Relaxed structures from a DFT study of randomly placed Ir atoms on Si sites in IrSi (Pnma); 3.0 per 100 lattice sites, or 6% of the Si sites

They can include metastable forms, forms that only their symmetry keeps from distorting, and reference structures, such as a clean host or a free molecule. Many lattices were held, and may come from another functional. Learned potentials proposed many of the starting structures, and made any amorphous part.

A periodic cell (106 Ir and 94 Si atoms), relaxed in PBEsol with the lattice free:
200
Lattice="-5.4886 -3.3866 12.3326 -5.478 13.4784 -0.0136 -10.9756 -6.7412 -6.1569" pbc="T T T"
Si -14.726 2.552 -5.802
Ir -10.922 -5.969 -4.895
Ir -10.959 -2.481 -4.873
Ir -13.746 0.867 -4.437
Ir -13.637 4.094 -4.37
Ir -13.683 -2.581 -4.255
Ir -13.645 7.639 -4.314
Ir -11.748 5.932 -3.56
Si -11.942 -4.253 -3.516
Si -12.011 -0.813 -3.494
Si -11.97 2.482 -3.521
Si -17.428 5.889 -3.478
Si -11.975 9.32 -3.415
Si -15.501 0.851 -2.773
Si -9.987 4.201 -2.776
Si -15.449 4.175 -2.698
Si -9.987 -5.888 -2.613
Si -9.97 -2.507 -2.636
Si -10.013 0.829 -2.647
Ir -10.089 7.553 -2.525
Ir -13.762 2.459 -1.889
Ir -8.257 2.558 -1.863
Ir -13.679 5.896 -1.854
Ir -13.723 -4.333 -1.806
Ir -8.261 -4.214 -1.781
Ir -8.27 -0.813 -1.8
Ir -13.756 -0.709 -1.828
Ir -8.255 5.748 -1.823
Ir -8.255 9.452 -1.835
Ir -5.526 -0.889 -1.267
Ir -16.496 2.489 -1.317
Ir -10.996 2.601 -1.305
Ir -5.507 2.554 -1.252
Ir -16.426 5.836 -1.289
Ir -10.996 -4.164 -1.231
Ir -11.016 -0.863 -1.224
Ir -5.519 5.571 -1.219
Ir -11.002 9.52 -1.167
Ir -10.994 5.62 -1.099
Si -12.812 -2.518 -0.569
Si -7.299 7.599 -0.581
Si -12.636 7.585 -0.474
Si -12.696 -5.974 -0.434
Si -7.335 -2.479 -0.38
Si -1.732 0.831 -0.423
Si -12.673 0.891 -0.445
Si -7.255 0.858 -0.431
Si -12.767 4.131 -0.437
Si -7.234 4.128 -0.352
Si -18.197 4.195 -0.443
Si -7.253 11.047 -0.363
Si -14.743 2.597 0.331
Si -3.755 -0.814 0.404
Si -9.2 2.546 0.366
Si -3.716 2.496 0.439
Si -14.629 5.868 0.374
Si -14.684 -4.33 0.463
Si -9.258 -4.254 0.467
Si -14.705 -0.792 0.478
Si -9.265 -0.775 0.471
Si -9.187 5.828 0.486
Si -3.757 5.811 0.478
Si -9.218 9.312 0.47
Ir -10.981 -2.483 1.103
Ir -5.497 7.593 1.081
Ir -10.928 -6.162 1.199
Ir -16.465 -2.611 1.241
Ir -5.476 0.828 1.235
Ir -16.403 0.926 1.239
Ir -10.963 1.148 1.242
Ir -16.433 4.246 1.225
Ir -10.94 7.533 1.222
Ir -5.505 -2.417 1.266
Ir -10.932 4.121 1.298
Ir -5.441 4.098 1.324
Ir -5.431 11.003 1.251
Ir -13.705 -2.561 1.741
Ir -13.681 -6.08 1.834
Ir -8.281 -2.524 1.832
Ir -2.713 0.807 1.827
Ir -13.693 1.028 1.777
Ir -19.175 4.199 1.837
Ir -13.68 4.183 1.793
Ir -13.671 7.534 1.818
Ir -8.216 7.576 1.768
Ir -8.21 11.023 1.82
Ir -8.239 0.921 1.868
Ir -8.173 4.117 1.857
Ir -11.834 -4.27 2.598
Si -17.396 -0.814 2.604
Ir -11.96 -0.763 2.601
Si -6.462 5.884 2.589
Si -11.958 9.28 2.58
Si -6.49 9.273 2.56
Si -6.562 -0.814 2.669
Si -6.46 2.473 2.739
Si -17.4 2.556 2.703
Si -17.47 5.838 2.719
Si -11.913 5.86 2.654
Si -11.978 2.61 2.813
Si -15.5 -2.637 3.433
Si -15.432 4.259 3.429
Si -15.484 -5.948 3.519
Si -9.933 -5.936 3.52
Si -10.073 -2.6 3.489
Si -4.541 -2.499 3.472
Si -4.493 0.791 3.492
Si -9.925 4.202 3.523
Si -9.963 7.572 3.514
Ir -15.482 0.863 3.631
Si -10.011 0.878 3.591
Si -4.504 4.183 3.603
Ir -13.732 -4.201 4.324
Ir -8.273 -4.146 4.316
Ir -8.315 -0.935 4.329
Ir -2.768 -0.876 4.334
Ir -19.238 -0.7 4.282
Ir -13.677 5.798 4.334
Ir -8.209 5.892 4.325
Ir -8.253 9.314 4.265
Ir -13.752 -7.608 4.386
Ir -13.782 -1.046 4.396
Ir -19.172 2.515 4.356
Ir -8.242 2.528 4.401
Ir -13.752 2.722 4.435
Ir -10.992 9.3 4.841
Ir -16.493 -4.24 4.89
Ir -16.513 -1.09 4.909
Ir -11.052 -0.887 4.914
Ir -5.545 -0.849 4.916
Ir -16.449 5.843 4.886
Ir -10.936 5.839 4.949
Ir -5.48 5.986 4.897
Ir -16.472 -7.619 4.958
Ir -11.022 -4.317 5
Ir -5.49 2.418 4.95
Ir -10.985 2.64 5.031
Ir -16.462 2.796 5.027
Si -18.324 -2.586 5.622
Si -12.796 0.849 5.638
Si -12.702 7.606 5.643
Si -7.279 0.777 5.724
Si -18.109 0.855 5.682
Si -7.205 4.215 5.717
Si -7.231 7.617 5.684
Si -12.761 -5.945 5.759
Si -12.71 -2.622 5.809
Si -7.238 -2.541 5.764
Si -18.251 4.243 5.783
Si -12.655 4.267 5.875
Si -9.209 9.313 6.506
Si -14.75 -4.245 6.584
Si -9.22 -4.207 6.586
Si -14.684 -0.973 6.619
Si -9.264 -0.914 6.561
Si -3.766 -0.917 6.555
Si -20.108 2.494 6.643
Si -14.613 5.948 6.557
Si -9.16 5.94 6.613
Si -14.745 -7.581 6.655
Si -9.174 2.486 6.66
Si -14.718 2.582 6.711
Ir -16.393 0.626 7.271
Ir -10.923 7.695 7.345
Ir -10.949 -5.992 7.405
Ir -16.484 -2.568 7.411
Ir -10.96 -2.555 7.422
Ir -5.47 -2.572 7.42
Ir -10.983 0.747 7.361
Ir -5.472 0.774 7.428
Ir -16.37 4.479 7.364
Ir -10.913 4.23 7.527
Ir -13.705 0.797 7.92
Ir -13.668 7.623 7.94
Ir -8.156 7.688 7.928
Ir -13.705 -5.874 8.016
Ir -13.706 -2.637 8.022
Ir -8.216 -2.53 8.017
Ir -8.219 0.713 7.963
Ir -8.227 4.22 8.05
Ir -13.652 4.276 8.092
Si -11.953 -4.259 8.823
Si -11.988 -0.9 8.808
Si -6.458 -0.892 8.845
Si -11.951 2.449 8.798
Si -6.526 2.44 8.785
Si -11.913 6.01 8.799
Si -11.968 9.276 8.833
Si -9.965 -5.86 9.606
Si -9.981 0.715 9.567
Si -9.915 7.684 9.555
Si -9.995 -2.552 9.701
Si -4.497 -2.56 9.694
Ir -10.073 4.184 9.887
Ir -8.253 -4.23 10.497
Ir -8.237 -0.846 10.52
Ir -8.283 2.303 10.508
Ir -11.012 6.212 11.069
Ir -10.963 9.207 11.082
Si -7.207 0.767 11.969

A periodic cell (106 Ir and 94 Si atoms), relaxed in PBEsol with the lattice free:
200
Lattice="10.9524 3.4149 6.1204 0.012 -13.664 6.1018 5.4634 -6.8404 -12.2119" pbc="T T T"
Ir 5.454 -9.412 -10.956
Ir 8.239 -6.028 -10.424
Si 6.47 -6.019 -8.813
Si 6.46 -12.855 -8.723
Si 6.442 -9.319 -8.692
Ir 8.209 -11.08 -7.978
Ir 8.212 -7.592 -7.886
Ir 8.161 -4.456 -7.874
Ir 5.504 -11.108 -7.397
Ir 5.448 -14.516 -7.289
Ir 5.438 -7.573 -7.333
Ir 10.993 -7.589 -7.288
Ir 10.909 -4.275 -7.295
Ir 5.448 -4.534 -7.244
Si 9.156 -12.834 -6.552
Si 9.194 -9.354 -6.586
Si 3.701 -5.952 -6.414
Si 9.257 -6 -6.424
Si 7.253 -17.991 -5.72
Si 7.244 -11.064 -5.698
Si 7.211 -7.672 -5.657
Si 7.228 -14.519 -5.602
Si 12.743 -7.693 -5.622
Si 7.26 -4.339 -5.581
Si 12.71 -4.244 -5.634
Ir 5.493 -9.397 -4.953
Ir 5.505 -19.598 -4.899
Ir 5.52 -16.307 -4.926
Ir 10.969 -12.755 -4.868
Ir 10.975 -9.447 -4.911
Ir 5.482 -12.73 -4.838
Ir 5.49 -5.983 -4.761
Ir 11.015 -5.946 -4.772
Ir 8.2 -16.292 -4.266
Ir 8.23 -12.754 -4.326
Ir 8.25 -9.376 -4.329
Ir 13.729 -9.421 -4.336
Ir 2.794 -2.671 -4.283
Ir 8.192 -2.526 -4.314
Ir 13.71 -2.524 -4.328
Ir 8.256 -6.044 -4.223
Ir 13.686 -5.976 -4.211
Ir 2.729 -5.888 -4.221
Si 9.962 -14.534 -3.561
Si 9.946 -18.022 -3.461
Si 4.557 -14.56 -3.545
Si 4.478 -11.023 -3.495
Si 4.508 -7.726 -3.485
Si 10.013 -7.718 -3.462
Si 15.461 -7.719 -3.494
Si 9.93 -4.222 -3.476
Si 15.448 -4.24 -3.504
Si 4.53 -17.939 -3.446
Si 9.971 -11.094 -3.442
Si 4.497 -4.279 -3.422
Si 11.937 -16.337 -2.68
Si 6.48 -9.411 -2.694
Si 11.972 -9.398 -2.719
Si 11.924 -2.465 -2.722
Si 6.492 -12.702 -2.646
Si 6.452 -2.558 -2.59
Ir 6.349 -16.25 -2.5
Ir 11.8 -12.78 -2.463
Si 6.453 -6.015 -2.521
Ir 11.852 -5.96 -2.388
Ir 13.649 -14.631 -1.875
Ir 2.706 -7.804 -1.855
Ir 8.172 -14.411 -1.832
Ir 8.201 -11.077 -1.82
Ir 13.659 -10.967 -1.782
Ir 2.68 -10.919 -1.829
Ir 13.685 -7.826 -1.8
Ir 8.225 -7.741 -1.8
Ir 8.161 -4.262 -1.802
Ir 13.652 -4.074 -1.805
Ir 2.732 -4.283 -1.723
Ir 10.887 -14.771 -1.278
Ir 5.472 -7.814 -1.251
Ir 5.462 -0.837 -1.279
Ir 5.443 -14.273 -1.224
Ir 5.435 -11.049 -1.236
Ir 5.43 -4.245 -1.151
Ir 10.903 -3.947 -1.227
Ir 10.891 -0.857 -1.211
Ir 10.929 -10.834 -1.102
Ir 10.94 -7.958 -1.129
Si 14.671 -12.842 -0.55
Si 14.65 -5.947 -0.564
Si 3.827 -16.316 -0.457
Si 9.078 -16.257 -0.511
Si 3.632 -12.757 -0.549
Si 9.246 -12.766 -0.471
Si 3.726 -6.074 -0.495
Si 9.193 -5.986 -0.498
Si 3.706 -2.497 -0.467
Si 14.692 -16.237 -0.433
Si 3.739 -9.379 -0.351
Si 14.735 -9.386 -0.358
Si 9.098 -2.555 -0.408
Si 9.141 -9.408 -0.343
Si 12.706 -14.566 0.366
Si 7.196 -14.472 0.447
Si 7.214 -11.088 0.445
Si 1.702 -7.734 0.397
Si 7.299 -7.738 0.434
Si 1.721 -0.823 0.389
Si 12.759 -11.116 0.502
Si 1.698 -11.038 0.472
Si 12.743 -7.696 0.472
Si 1.817 -4.271 0.543
Si 7.148 -4.309 0.478
Si 12.753 -4.195 0.455
Si 12.622 -0.859 0.462
Si 7.285 -0.823 0.498
Ir 11.008 -12.884 1.134
Ir 10.989 -5.88 1.097
Ir 5.529 -16.286 1.211
Ir 10.931 -16.185 1.218
Ir 5.474 -12.755 1.209
Ir 5.509 -6.285 1.18
Ir 5.493 -2.309 1.232
Ir 5.505 -9.33 1.286
Ir 10.944 -2.764 1.289
Ir 11.004 -9.387 1.358
Ir 13.747 -12.894 1.727
Ir 2.749 -12.761 1.726
Ir 13.714 -5.952 1.725
Ir 8.25 -12.8 1.793
Ir 2.789 -6.142 1.812
Ir 8.227 -5.976 1.81
Ir 8.207 -2.654 1.842
Ir 2.755 -2.419 1.812
Ir 8.275 0.979 1.823
Ir 8.249 -9.436 1.857
Ir 13.719 -9.393 1.915
Ir 2.724 -9.339 1.85
Ir 4.593 -4.295 2.461
Si 4.517 -14.516 2.551
Si 9.906 -14.51 2.581
Si 10.003 -11.178 2.597
Si 4.501 -11.076 2.607
Si 9.949 -7.624 2.593
Ir 10.08 -0.84 2.555
Si 4.47 -7.761 2.748
Si 9.898 -4.353 2.67
Si 4.497 -0.775 2.707
Si 11.944 -5.947 3.346
Si 12.018 -12.957 3.377
Si 1.017 -12.813 3.42
Si 6.441 -12.808 3.434
Si 0.942 -9.396 3.519
Si 6.443 -6.011 3.468
Si 6.487 0.919 3.499
Si 11.981 0.861 3.514
Si 6.476 -9.395 3.554
Si 6.417 -2.555 3.551
Si 11.916 -2.614 3.6
Ir 11.855 -9.414 3.689
Ir 2.728 -14.471 4.222
Ir 13.681 -14.573 4.285
Ir 8.193 -14.508 4.315
Ir 13.709 -11.259 4.286
Ir 2.725 -11.134 4.263
Ir 8.221 -11.139 4.272
Ir 8.193 -7.668 4.316
Ir 8.147 -4.302 4.318
Ir 8.237 -0.835 4.316
Ir 2.709 -7.736 4.363
Ir 10.983 -11.445 4.824
Ir 5.461 -11.143 4.859
Ir 10.905 -7.421 4.906
Ir 10.9 -4.427 4.884
Ir 5.413 -4.332 4.867
Ir 10.951 -0.818 4.918
Ir 10.937 2.59 4.87
Ir 5.462 -7.669 4.952
Si 3.756 -12.822 5.65
Si 9.215 -9.413 5.597
Si 9.231 -2.607 5.635
Si 9.166 -12.819 5.677
Si 3.725 -9.444 5.657
Si 9.111 -5.975 5.733
Si 9.193 0.892 5.702
Si 7.215 -11.113 6.478
Si 7.222 -4.254 6.533
Si 12.84 -11.159 6.559
Si 7.249 -7.73 6.604
Ir 10.998 -9.523 7.207
Ir 5.54 -12.847 7.343
Ir 11.022 -12.604 7.338
Ir 5.452 -9.501 7.349
Ir 11.005 -2.555 7.314
Ir 10.892 -5.96 7.422
Ir 8.24 -9.492 7.89
Ir 8.187 -5.953 7.985
Si 9.993 -7.785 8.649
Si 9.978 -11.051 8.78
Si 9.999 -4.22 8.765
Ir 8.209 -11.083 10.425
Ir 10.938 -7.741 10.928

A periodic cell (106 Ir and 94 Si atoms), relaxed in PBEsol with the lattice free:
200
Lattice="5.5098 -9.9866 -6.1052 -11.0192 -10.0185 0.0525 -5.5196 6.7531 -12.3768" pbc="T T T"
Si -9.236 -10.754 -18.071
Ir -10.938 -12.4 -17.143
Ir -5.423 -9.124 -17.087
Ir -2.755 -5.534 -16.767
Ir -8.15 -12.261 -16.637
Ir -2.74 -2.41 -16.638
Ir -8.202 -9.263 -16.48
Si -6.534 -7.314 -15.945
Si -6.599 -4.034 -15.824
Si -1.004 -4.013 -15.787
Si -12.018 -10.884 -15.588
Si -6.425 -10.721 -15.563
Si -4.543 -5.643 -15.184
Si -10.096 -5.738 -15.08
Si -4.569 -2.443 -14.977
Si -9.945 -12.49 -14.934
Si -4.531 0.858 -14.931
Si -10.008 -9.222 -14.808
Ir -4.565 -9.179 -14.673
Ir -8.306 -7.281 -14.253
Ir -2.812 -7.156 -14.257
Ir -13.808 -7.469 -14.205
Ir -8.358 -4.101 -14.152
Ir -2.803 -4.091 -14.162
Ir -8.257 -0.741 -14.119
Ir -8.267 -14.113 -13.989
Ir -8.244 -10.949 -13.981
Ir -2.778 -0.925 -14.048
Ir -11.06 -7.408 -13.669
Ir -5.581 -7.102 -13.634
Ir -0.074 -7.085 -13.612
Ir -5.587 -4.164 -13.608
Ir -11.077 -4.11 -13.601
Ir -5.526 2.608 -13.608
Ir -0.006 -4.106 -13.538
Ir -5.516 -0.802 -13.504
Ir -5.491 -11.184 -13.377
Ir -11.016 -10.977 -13.388
Si -1.832 -9.046 -12.977
Si -7.314 -9.04 -12.871
Si -12.824 -5.769 -12.856
Si -12.809 -9.145 -12.77
Si -12.715 -2.36 -12.814
Si -7.347 -5.7 -12.698
Si -1.763 -5.663 -12.681
Si -7.288 -2.467 -12.742
Si -7.221 0.926 -12.725
Si -1.732 -2.519 -12.635
Si -7.3 -12.511 -12.451
Si -9.289 -7.402 -12.027
Si 1.695 -7.418 -11.952
Si -3.774 -7.309 -12
Si -3.794 2.559 -11.986
Si -9.39 -4.099 -11.882
Si -3.792 -4.121 -11.946
Si -14.666 -4.022 -11.914
Si -9.14 -0.746 -11.899
Si -9.213 2.621 -11.865
Si -3.726 -0.854 -11.804
Si -9.22 -14.156 -11.694
Si -9.247 -10.811 -11.71
Si -3.691 -10.847 -11.718
Ir -0.012 -9.092 -11.309
Ir -5.481 -8.992 -11.279
Ir -11.026 -5.946 -11.177
Ir -10.938 -2.157 -11.166
Ir -5.488 4.471 -11.209
Ir -11.069 -9.043 -11.096
Ir -5.522 -5.686 -11.06
Ir -5.486 -2.559 -11.069
Ir 0.025 -5.737 -11.014
Ir 0.064 -2.526 -10.956
Ir -5.518 0.882 -11.032
Ir -5.475 -12.372 -10.864
Ir -2.735 -8.968 -10.641
Ir -8.27 -8.947 -10.573
Ir -13.748 -5.838 -10.602
Ir -8.3 -5.783 -10.482
Ir -2.726 -5.737 -10.493
Ir -8.233 -2.498 -10.485
Ir -2.835 0.945 -10.462
Ir -8.226 -15.952 -10.391
Ir -2.7 -2.603 -10.448
Ir -8.241 0.9 -10.414
Ir -2.766 -12.597 -10.246
Ir -8.216 -12.486 -10.206
Si -1.022 -10.78 -9.768
Si -6.497 2.722 -9.838
Si -6.532 -10.593 -9.73
Si -1.003 -7.475 -9.722
Si -6.52 -7.392 -9.702
Ir -11.906 -4.067 -9.7
Si -1.011 -0.774 -9.703
Si -12.087 -7.441 -9.639
Si -6.575 -4.141 -9.583
Si -6.465 -0.838 -9.607
Si -6.528 -17.55 -9.525
Si -0.947 -4.133 -9.526
Ir -6.369 -14.209 -9.353
Si 0.947 -9.138 -8.991
Si -4.485 -8.963 -9.018
Si -4.479 4.359 -9.013
Si -10.091 -9.053 -8.888
Si -10.039 -2.643 -8.911
Si -4.483 -2.601 -8.863
Si -4.541 -15.861 -8.788
Si 0.904 -5.908 -8.798
Si -4.5 -5.761 -8.838
Si -10.124 -5.722 -8.842
Si -10.023 -12.48 -8.592
Ir -4.689 0.814 -8.604
Ir -4.689 -12.559 -8.403
Ir -2.828 -10.586 -8.06
Ir -8.312 -10.446 -8.08
Ir -2.849 2.752 -8.061
Ir 2.723 -10.6 -8.026
Ir -2.783 -7.46 -8.016
Ir -8.326 -7.442 -7.993
Ir -2.792 -0.974 -7.982
Ir 2.692 -7.547 -7.943
Ir -8.333 -4.171 -7.916
Ir -2.75 -4.154 -7.922
Ir -8.268 -1.025 -7.893
Ir -8.379 -14.597 -7.831
Ir -2.795 -14.306 -7.783
Ir -0.057 -10.688 -7.493
Ir -11.036 -10.697 -7.385
Ir -5.551 -10.345 -7.45
Ir -0.062 -7.603 -7.444
Ir -11.095 -7.44 -7.441
Ir -5.541 -7.421 -7.434
Ir -5.536 -4.172 -7.353
Ir -5.528 -17.536 -7.294
Ir -0.007 -4.233 -7.285
Ir -5.558 -1.232 -7.3
Ir -11.081 -4.093 -7.201
Ir -5.48 -14.619 -6.971
Ir -7.137 -12.526 -7.007
Si -1.842 -12.391 -6.687
Si -1.858 0.893 -6.733
Si -1.792 -9.11 -6.52
Si 3.795 -9.139 -6.472
Si -7.274 -9.004 -6.498
Si -1.733 -5.851 -6.536
Si -12.78 -5.813 -6.495
Si -7.278 -5.826 -6.518
Si -1.661 -2.49 -6.529
Si -7.313 -2.625 -6.385
Si -7.291 -16.048 -6.315
Si -1.717 -15.862 -6.33
Si -9.172 -10.819 -5.784
Si -3.826 -10.735 -5.769
Si 1.718 -10.72 -5.826
Si -9.28 -7.491 -5.773
Si -3.751 -7.456 -5.757
Si 1.682 -7.573 -5.729
Si -3.679 -4.162 -5.673
Si -3.775 -0.884 -5.71
Si 1.801 -4.274 -5.607
Si -9.316 -4.216 -5.62
Si -3.683 -14.267 -5.439
Ir -5.512 -12.511 -4.97
Ir -0.03 -12.302 -4.998
Ir -0.004 -9.168 -4.868
Ir -11.011 -9.111 -4.924
Ir -10.996 -6.011 -4.92
Ir -5.453 -5.79 -4.872
Ir 0.067 -2.407 -4.884
Ir -5.491 -9.009 -4.84
Ir 0.036 -5.932 -4.846
Ir -5.503 -2.67 -4.782
Ir -5.465 -16.126 -4.677
Ir -2.773 0.912 -4.467
Ir -8.205 -12.497 -4.402
Ir -2.792 -12.355 -4.37
Ir -8.229 -9.093 -4.325
Ir -2.757 -9.119 -4.291
Ir -8.235 -5.873 -4.283
Ir -2.693 -5.89 -4.295
Ir -2.716 -2.459 -4.266
Ir 2.776 -6.084 -4.189
Si -6.501 -14.259 -3.543
Si -6.479 -10.789 -3.548
Si -0.953 -4.148 -3.518
Si -0.98 -0.749 -3.534
Si -0.983 -7.526 -3.39
Si -6.472 -7.423 -3.394
Si -6.524 -4.24 -3.333
Si -9.987 -9.131 -2.696
Si 1.06 -2.454 -2.651
Si -4.538 -9.113 -2.568
Si -4.427 -5.808 -2.65
Si -4.517 -2.529 -2.544
Ir -8.25 -10.766 -1.839
Ir -8.269 -7.431 -1.786
Ir -2.733 -4.202 -1.776
Ir 0.021 -0.691 -1.291
Ir -5.487 -7.345 -1.17
Ir -5.51 -4.315 -1.104
Si -1.76 -2.377 -0.546
